Relaxed crystal structures

MgMoO4·H2O (P-1), relaxed in PBE:
{"group": "P-1", "cell": {"a": 5.756, "b": 5.878, "c": 7.01, "alpha": 100.12, "beta": 94.7, "gamma": 106.64}, "sites": [["Mg", "2i", 0.1404, 0.208, 0.1946], ["Mo", "2i", 0.2448, 0.379, 0.7453], ["O", "2i", 0.1175, 0.1437, 0.8766], ["O", "2i", 0.1496, 0.2656, 0.495], ["O", "2i", 0.1427, 0.6347, 0.8186], ["O", "2i", 0.406, 0.0287, 0.2163], ["O", "2i", 0.4286, 0.5296, 0.2091], ["H", "2i", 0.376, 0.853, 0.1946], ["H", "2i", 0.4257, 0.8986, 0.8077]]}

MgSO4 (I41/amd), relaxed in PBE:
{"group": "I4_1/amd", "origin": 2, "cell": {"a": 6.73, "c": 5.698}, "sites": [["Mg", "4a", 0, 0.75, 0.125], ["S", "4b", 0, 0.25, 0.375], ["O", "16h", 0, 0.0755, 0.2126]]}

MgS2O7 (P-1), relaxed in PBE:
{"group": "P-1", "cell": {"a": 5.301, "b": 8.902, "c": 6.723, "alpha": 116.89, "beta": 91.24, "gamma": 90.04}, "sites": [["Mg", "2i", 0.7441, 0.771, 0.0691], ["S", "2i", 0.7762, 0.1849, 0.2321], ["S", "2i", 0.2592, 0.6656, 0.2784], ["O", "2i", 0.0304, 0.1949, 0.1595], ["O", "2i", 0.5794, 0.2292, 0.1143], ["O", "2i", 0.7252, 0.0334, 0.2569], ["O", "2i", 0.5089, 0.7395, 0.2928], ["O", "2i", 0.0526, 0.7689, 0.2646], ["O", "2i", 0.2362, 0.4882, 0.1213], ["O", "2i", 0.7715, 0.3453, 0.4849]]}

MgS2O7 (C2/c), relaxed in PBE:
{"group": "C2/c", "cell": {"a": 6.874, "b": 8.582, "c": 10.244, "beta": 117.04}, "sites": [["Mg", "4a", 0, 0, 0], ["S", "8f", 0.2319, 0.1679, 0.3124], ["O", "8f", 0.3964, 0.2854, 0.3888], ["O", "8f", 0.2136, 1.0457, 0.4061], ["O", "8f", 0.2406, 0.1083, 0.1814], ["O", "4e", 0, 0.2694, 0.25]]}

MgS2O7 (C2), relaxed in PBE:
{"group": "C2", "cell": {"a": 6.742, "b": 8.165, "c": 4.667, "beta": 101.59}, "sites": [["Mg", "2a", 0, 0, 0], ["S", "4c", 0.3027, 0.1534, 0.5883], ["O", "4c", 0.1579, 0.1688, 0.3109], ["O", "4c", 0.246, 0.0355, 0.7927], ["O", "4c", 0.3721, 0.3106, 0.7178], ["O", "2b", 0.5, 0.0598, 0.5]]}

MgS2O7 (P-1), relaxed in PBE:
{"group": "P-1", "cell": {"a": 4.996, "b": 8.453, "c": 7.019, "alpha": 87.95, "beta": 104.99, "gamma": 85.28}, "sites": [["Mg", "1a", 0, 0, 0], ["Mg", "1h", 0.5, 0.5, 0.5], ["S", "2i", 0.4878, 0.234, 0.1395], ["S", "2i", 0.124, 0.3084, 0.7464], ["O", "2i", 0.3162, 0.1126, 0.1832], ["O", "2i", 0.7078, 0.1753, 0.0513], ["O", "2i", 0.5811, 0.3372, 0.3], ["O", "2i", 0.2759, 0.3618, 0.9714], ["O", "2i", 0.3268, 0.3217, 0.6314], ["O", "2i", 0.8866, 0.4281, 0.691], ["O", "2i", 0.0561, 0.145, 0.7694]]}

MgSO4 (P3121), relaxed in PBE:
{"group": "P3_121", "cell": {"a": 5.178, "c": 11.69}, "sites": [["Mg", "3a", 0.4657, 0, "1/3"], ["S", "3b", 0.4649, 0, "5/6"], ["O", "6c", 0.4209, 0.3171, 0.4041], ["O", "6c", 0.4206, 0.2474, 0.8741]]}

MgS2O6 (R-3), relaxed in PBE:
{"group": "R-3", "cell": {"a": 5.219, "c": 16.054}, "sites": [["Mg", "3a", 0, 0, 0], ["S", "6c", 0, 0, 0.4315], ["O", "18f", 0.2613, 0.3651, 0.0758]]}
